Relaxed structures: Pbcn AlTaO4(010) on P-4m2 HgCdTe2(001) [zincblende (100)]

2 cells of AlTaO4(010) on 2 of HgCdTe2(001), with [101] along [110]; the film is strained by +3.3% and −2.9% in the plane and +0.0% along its normal. The learned potential PET-MAD placed the film on the substrate, for up to three pairs of terminations. DFT then relaxed up to 6 Å on each side of the interface, with the rest of the substrate held and the rest of the film rigid, and the same atoms of each slab alone.

The strained slab of Pbcn AlTaO4(010) alone (16 Al, 64 O and 16 Ta atoms), relaxed in r2SCAN+rVV10:
96
Lattice="4.6089 4.6089 0 -4.6089 4.6089 0 0 0 34.56" pbc="T T F"
O -1.409 1.574 6.601
O 0.751 3.648 6.601
O -1.408 6.183 6.601
O 0.751 8.257 6.601
Al -2.634 4.915 6.972
Al 1.975 4.915 6.972
Ta -0.329 2.61 7.772
Ta -0.329 7.219 7.772
O 1.004 1.193 8.156
O -1.661 4.029 8.156
O 2.948 4.029 8.156
O 1.004 5.802 8.156
O -1.338 1.786 9.511
O 0.683 3.437 9.511
O -1.338 6.395 9.511
O 0.682 8.045 9.511
Ta -2.633 4.915 9.837
Ta 1.976 4.915 9.837
Al -0.328 2.611 10.86
Al -0.328 7.22 10.86
O 0.744 1.117 11.029
O -1.399 4.107 11.029
O 3.21 4.107 11.029
O 0.744 5.726 11.029
O -1.409 1.808 12.286
O 0.757 3.414 12.286
O -1.409 6.417 12.286
O 0.757 8.023 12.286
Al -0.327 4.916 12.398
Al 4.282 4.916 12.398
Ta 1.976 2.611 13.527
Ta 1.976 7.22 13.527
O 0.695 1.095 13.767
O -1.35 4.126 13.767
O 3.259 4.126 13.767
O 0.695 5.704 13.767
O -1.599 1.831 15.165
O 0.945 3.388 15.162
O -1.599 6.439 15.165
O 0.945 7.997 15.162
Ta -0.329 4.912 15.402
Ta 4.279 4.912 15.402
Al 1.976 2.61 16.531
Al 1.976 7.219 16.531
O 0.908 1.088 16.64
O -1.567 4.133 16.64
O 3.042 4.133 16.64
O 0.908 5.697 16.64
O -1.566 1.829 17.919
O 0.91 3.391 17.919
O -1.566 6.438 17.919
O 0.91 8 17.919
Al -2.634 4.916 18.028
Al 1.975 4.916 18.028
Ta -0.329 2.61 19.156
Ta -0.329 7.218 19.156
O 0.943 1.083 19.397
O -1.597 4.137 19.394
O 3.012 4.137 19.394
O 0.942 5.692 19.397
O -1.353 1.824 20.791
O 0.698 3.398 20.791
O -1.352 6.433 20.791
O 0.698 8.007 20.791
Ta -2.632 4.916 21.031
Ta 1.977 4.916 21.031
Al -0.328 2.612 22.161
Al -0.328 7.221 22.161
O 0.755 1.109 22.272
O -1.408 4.113 22.272
O 3.2 4.113 22.272
O 0.755 5.718 22.272
O -1.402 1.804 23.536
O 0.749 3.42 23.536
O -1.402 6.412 23.536
O 0.749 8.029 23.536
Al -0.327 4.916 23.696
Al 4.282 4.916 23.696
Ta 1.975 2.61 24.726
Ta 1.975 7.219 24.726
O 0.688 1.133 25.047
O 0.688 5.741 25.047
O -1.336 4.087 25.051
O 3.273 4.087 25.051
O -1.655 1.722 26.417
O 1.002 3.496 26.415
O -1.655 6.331 26.417
O 1.002 8.105 26.415
Ta -0.331 4.91 26.785
Ta 4.278 4.91 26.785
Al 1.974 2.608 27.594
Al 1.974 7.216 27.594
O 0.75 1.337 27.961
O -1.407 3.876 27.964
O 3.202 3.876 27.964
O 0.75 5.945 27.961
